Relaxed point defects in Ti3Mo3Re (Pnma)

Each is one defect in a periodic cell, named by the atoms that it adds and removes. Nearby atoms may have rearranged, and its site needn't be the most stable one. Unless it was free, the lattice is the bulk crystal's, which may come from another functional.

One Ti vacancy (Mo48Re16Ti47), relaxed in r2SCAN:
111
Lattice="6.2923 -6.2665 0 12.5847 0 0 25.1693 0 21.9904" pbc="T T T"
Mo 5.479 -3.919 0.731
Mo 8.627 -3.92 0.729
Mo 11.77 -3.921 0.732
Mo 14.92 -3.919 0.728
Mo 2.336 -0.787 0.726
Mo 5.478 -0.787 0.729
Mo 8.628 -0.787 0.726
Mo 11.772 -0.786 0.725
Ti 10.226 -5.491 2.421
Ti 13.311 -5.493 2.414
Ti 16.514 -5.482 2.42
Ti 19.62 -5.48 2.422
Ti 7.02 -2.354 2.418
Ti 10.218 -2.364 2.422
Ti 13.325 -2.363 2.421
Ti 16.52 -2.352 2.42
Mo 14.918 -3.929 3.937
Re 5.478 -0.794 3.935
Re 11.769 -0.797 3.899
Mo 8.631 -3.916 3.954
Re 11.772 -3.909 3.955
Re 18.063 -3.942 3.959
Mo 8.639 -0.794 3.956
Mo 14.904 -0.792 3.967
Ti 13.349 -5.48 5.5
Ti 16.502 -5.517 5.512
Ti 19.604 -5.529 5.504
Ti 22.782 -5.483 5.505
Ti 16.496 -2.376 5.503
Ti 19.639 -2.377 5.507
Ti 10.219 -2.338 5.516
Ti 13.334 -2.345 5.515
Mo 24.358 -3.957 7.069
Re 14.929 -3.91 7.058
Mo 18.099 -3.929 7.101
Re 21.208 -3.927 7.08
Re 14.918 -0.761 7.089
Mo 18.064 -0.784 7.085
Re 21.193 -0.791 7.058
Ti 16.485 -5.504 8.554
Mo 19.656 -5.475 8.559
Ti 22.786 -5.467 8.597
Ti 25.976 -5.46 8.587
Ti 16.471 -2.352 8.59
Ti 13.362 -2.324 8.559
Ti 19.671 -2.335 8.597
Ti 22.773 -2.325 8.559
Mo 21.205 -3.915 10.243
Mo 14.908 -0.761 10.24
Mo 21.237 -0.774 10.249
Mo 18.08 -3.92 10.254
Mo 24.364 -3.882 10.256
Mo 27.515 -3.899 10.257
Mo 18.075 -0.771 10.277
Mo 24.384 -0.755 10.267
Mo 19.645 -5.467 11.714
Mo 22.792 -5.469 11.713
Mo 25.939 -5.467 11.704
Mo 29.084 -5.467 11.704
Mo 16.499 -2.338 11.718
Mo 19.647 -2.335 11.71
Mo 22.794 -2.336 11.711
Mo 25.941 -2.336 11.698
Ti 21.253 -3.898 13.384
Ti 24.335 -3.9 13.396
Ti 27.539 -3.905 13.392
Ti 30.625 -3.903 13.394
Ti 18.042 -0.771 13.403
Ti 21.255 -0.772 13.393
Ti 24.339 -0.769 13.386
Ti 27.538 -0.773 13.389
Re 22.789 -5.474 14.928
Mo 25.934 -5.478 14.915
Re 29.082 -5.475 14.928
Mo 32.23 -5.472 14.919
Mo 19.642 -2.339 14.917
Re 22.79 -2.341 14.929
Mo 25.936 -2.342 14.919
Re 29.081 -2.341 14.93
Ti 24.358 -3.911 16.491
Ti 27.505 -3.913 16.49
Ti 30.651 -3.913 16.491
Ti 33.799 -3.91 16.489
Ti 21.215 -0.778 16.49
Ti 24.361 -0.778 16.487
Ti 27.506 -0.779 16.49
Ti 30.651 -0.778 16.493
Re 32.224 -2.348 18.049
Mo 29.08 -5.483 18.068
Re 32.223 -5.482 18.05
Mo 35.369 -5.478 18.062
Re 38.516 -5.48 18.051
Mo 29.077 -2.351 18.062
Re 25.93 -2.346 18.052
Mo 35.371 -2.345 18.066
Ti 27.474 -3.915 19.587
Ti 30.681 -3.915 19.585
Ti 33.765 -3.917 19.587
Ti 36.972 -3.917 19.584
Ti 24.39 -0.783 19.593
Ti 27.475 -0.783 19.583
Ti 30.68 -0.783 19.584
Ti 33.765 -0.783 19.584
Mo 32.226 -5.484 21.271
Mo 35.369 -5.485 21.278
Mo 38.516 -5.485 21.27
Mo 41.66 -5.484 21.277
Mo 29.076 -2.35 21.277
Mo 32.224 -2.35 21.271
Mo 35.368 -2.351 21.279
Mo 38.517 -2.351 21.27

One Mo vacancy (Mo47Re16Ti48), relaxed in r2SCAN:
111
Lattice="6.2923 -6.2665 0 12.5847 0 0 25.1693 0 21.9904" pbc="T T T"
Mo 5.505 -3.917 0.721
Mo 8.654 -3.916 0.714
Mo 11.797 -3.917 0.721
Mo 14.946 -3.917 0.715
Mo 2.362 -0.784 0.714
Mo 5.505 -0.783 0.721
Mo 8.654 -0.783 0.715
Mo 11.797 -0.783 0.721
Ti 10.258 -5.483 2.407
Ti 13.343 -5.483 2.407
Ti 16.547 -5.483 2.408
Ti 19.633 -5.483 2.397
Ti 13.342 -2.352 2.406
Ti 7.05 -2.348 2.406
Ti 10.257 -2.35 2.405
Ti 16.55 -2.35 2.405
Mo 8.652 -3.92 3.924
Re 11.799 -3.916 3.941
Mo 14.947 -3.914 3.928
Re 18.093 -3.917 3.939
Re 5.507 -0.784 3.941
Mo 8.655 -0.786 3.928
Re 11.801 -0.782 3.939
Mo 14.945 -0.78 3.924
Ti 13.374 -5.483 5.497
Ti 16.519 -5.483 5.5
Ti 19.666 -5.483 5.501
Ti 22.812 -5.483 5.5
Ti 10.227 -2.351 5.501
Ti 13.374 -2.35 5.499
Ti 16.519 -2.349 5.501
Ti 19.666 -2.35 5.499
Re 14.946 -3.917 7.06
Mo 18.091 -3.915 7.069
Re 21.238 -3.916 7.059
Mo 24.386 -3.919 7.074
Mo 11.799 -0.785 7.069
Re 14.946 -0.783 7.059
Mo 18.094 -0.781 7.074
Re 21.238 -0.783 7.06
Ti 16.493 -5.483 8.594
Ti 19.694 -5.483 8.593
Ti 22.777 -5.483 8.595
Ti 25.989 -5.483 8.587
Ti 19.694 -2.352 8.593
Ti 22.781 -2.351 8.601
Ti 13.401 -2.348 8.593
Ti 16.489 -2.348 8.601
Mo 18.09 -3.914 10.286
Mo 21.238 -3.913 10.279
Mo 24.385 -3.917 10.281
Mo 27.527 -3.917 10.274
Mo 14.946 -0.786 10.279
Mo 18.093 -0.783 10.281
Mo 21.235 -0.783 10.274
Mo 24.382 -0.786 10.286
Mo 19.659 -5.483 11.695
Mo 22.798 -5.483 11.739
Mo 25.953 -5.483 11.714
Mo 29.114 -5.483 11.739
Mo 16.518 -2.35 11.732
Mo 19.661 -2.365 11.734
Mo 22.81 -2.35 11.732
Mo 25.953 -2.335 11.734
Ti 21.252 -3.934 13.429
Ti 24.343 -3.908 13.395
Ti 27.564 -3.907 13.394
Ti 30.655 -3.934 13.432
Ti 18.051 -0.792 13.395
Ti 21.272 -0.793 13.394
Ti 24.363 -0.766 13.432
Ti 27.544 -0.766 13.429
Re 22.832 -5.483 14.93
Mo 25.953 -5.483 14.908
Re 29.076 -5.483 14.931
Re 22.808 -2.35 14.931
Mo 25.954 -2.415 14.921
Mo 19.661 -2.285 14.921
Re 29.1 -2.35 14.931
Ti 24.375 -3.906 16.496
Ti 27.533 -3.906 16.495
Ti 30.69 -3.936 16.477
Ti 33.804 -3.937 16.476
Ti 21.241 -0.794 16.495
Ti 24.398 -0.764 16.477
Ti 27.512 -0.763 16.476
Ti 30.667 -0.794 16.496
Mo 29.118 -5.483 18.032
Mo 35.376 -5.483 18.033
Re 32.247 -2.369 18.033
Re 25.955 -2.33 18.033
Re 32.247 -5.483 18.091
Re 38.539 -5.483 18.058
Mo 29.1 -2.35 18.053
Mo 35.392 -2.35 18.053
Ti 27.496 -3.92 19.576
Ti 30.696 -3.909 19.571
Ti 33.8 -3.91 19.57
Ti 36.999 -3.919 19.577
Ti 24.403 -0.791 19.571
Ti 27.507 -0.79 19.57
Ti 30.707 -0.78 19.577
Ti 33.788 -0.78 19.576
Mo 32.25 -5.483 21.265
Mo 35.393 -5.483 21.266
Mo 38.542 -5.483 21.264
Mo 41.685 -5.483 21.266
Mo 29.101 -2.35 21.264
Mo 38.542 -2.35 21.26
Mo 32.25 -2.35 21.26
Mo 35.393 -2.35 21.264

One Re vacancy (Mo48Re15Ti48), relaxed in r2SCAN:
111
Lattice="6.2923 -6.2665 0 12.5847 0 0 25.1693 0 21.9904" pbc="T T T"
Mo 5.505 -3.916 0.724
Mo 8.654 -3.918 0.714
Mo 11.795 -3.918 0.72
Mo 14.944 -3.915 0.718
Mo 2.362 -0.782 0.714
Mo 5.502 -0.782 0.72
Mo 8.652 -0.784 0.718
Mo 11.797 -0.784 0.724
Ti 10.256 -5.483 2.4
Ti 13.341 -5.483 2.406
Ti 16.548 -5.483 2.408
Ti 19.634 -5.483 2.406
Ti 10.255 -2.35 2.408
Ti 13.341 -2.35 2.405
Ti 7.049 -2.35 2.405
Ti 16.548 -2.35 2.408
Mo 8.654 -3.918 3.925
Re 11.798 -3.917 3.938
Mo 14.945 -3.917 3.925
Re 18.092 -3.916 3.939
Re 5.505 -0.783 3.938
Mo 8.652 -0.783 3.925
Re 11.799 -0.784 3.939
Mo 14.946 -0.782 3.925
Ti 13.373 -5.483 5.496
Ti 16.518 -5.483 5.496
Ti 19.665 -5.483 5.496
Ti 22.811 -5.483 5.501
Ti 10.225 -2.35 5.498
Ti 19.665 -2.35 5.497
Ti 13.372 -2.349 5.497
Ti 16.517 -2.35 5.498
Re 14.945 -3.916 7.058
Mo 18.09 -3.918 7.068
Re 21.237 -3.917 7.059
Mo 24.385 -3.916 7.067
Mo 11.798 -0.782 7.068
Re 14.945 -0.783 7.059
Mo 18.092 -0.784 7.067
Re 21.238 -0.784 7.058
Ti 16.488 -5.483 8.583
Ti 19.693 -5.483 8.588
Ti 22.781 -5.483 8.59
Ti 25.986 -5.483 8.586
Ti 19.693 -2.351 8.595
Ti 22.781 -2.351 8.59
Ti 13.401 -2.349 8.595
Ti 16.489 -2.349 8.59
Mo 18.09 -3.919 10.277
Mo 21.23 -3.912 10.273
Mo 24.389 -3.912 10.28
Mo 27.529 -3.919 10.271
Mo 14.938 -0.788 10.273
Mo 18.097 -0.788 10.28
Mo 21.237 -0.781 10.271
Mo 24.383 -0.781 10.277
Mo 19.675 -5.483 11.728
Mo 22.813 -5.483 11.688
Mo 25.943 -5.483 11.727
Mo 29.104 -5.483 11.718
Mo 22.812 -2.357 11.734
Mo 25.955 -2.35 11.72
Mo 16.519 -2.343 11.734
Mo 19.663 -2.35 11.72
Ti 21.28 -3.914 13.414
Ti 24.341 -3.912 13.415
Ti 27.549 -3.918 13.395
Ti 30.655 -3.919 13.395
Ti 18.049 -0.788 13.415
Ti 21.257 -0.781 13.395
Ti 24.363 -0.781 13.395
Ti 27.572 -0.786 13.414
Mo 25.985 -5.483 14.936
Re 29.103 -5.483 14.917
Mo 32.219 -5.483 14.936
Mo 19.663 -2.351 14.907
Re 29.102 -2.384 14.938
Re 22.81 -2.316 14.938
Mo 25.956 -2.349 14.907
Ti 24.412 -3.874 16.505
Ti 27.528 -3.926 16.493
Ti 30.675 -3.926 16.494
Ti 33.792 -3.876 16.505
Ti 21.236 -0.774 16.493
Ti 24.383 -0.774 16.494
Ti 27.5 -0.824 16.505
Ti 30.704 -0.826 16.505
Re 32.263 -5.483 18.036
Re 38.524 -5.483 18.035
Re 32.248 -2.35 18.042
Mo 35.393 -2.383 18.028
Re 25.956 -2.35 18.042
Mo 29.101 -2.316 18.028
Mo 29.101 -5.483 18.097
Mo 35.395 -5.483 18.13
Ti 27.508 -3.92 19.58
Ti 30.693 -3.92 19.581
Ti 33.783 -3.912 19.578
Ti 37.002 -3.911 19.578
Ti 24.4 -0.78 19.581
Ti 27.491 -0.788 19.578
Ti 30.71 -0.789 19.578
Ti 33.801 -0.78 19.58
Mo 32.246 -5.483 21.264
Mo 35.392 -5.483 21.259
Mo 38.543 -5.483 21.263
Mo 41.684 -5.483 21.277
Mo 29.099 -2.351 21.269
Mo 38.541 -2.35 21.259
Mo 32.248 -2.35 21.259
Mo 35.392 -2.349 21.269
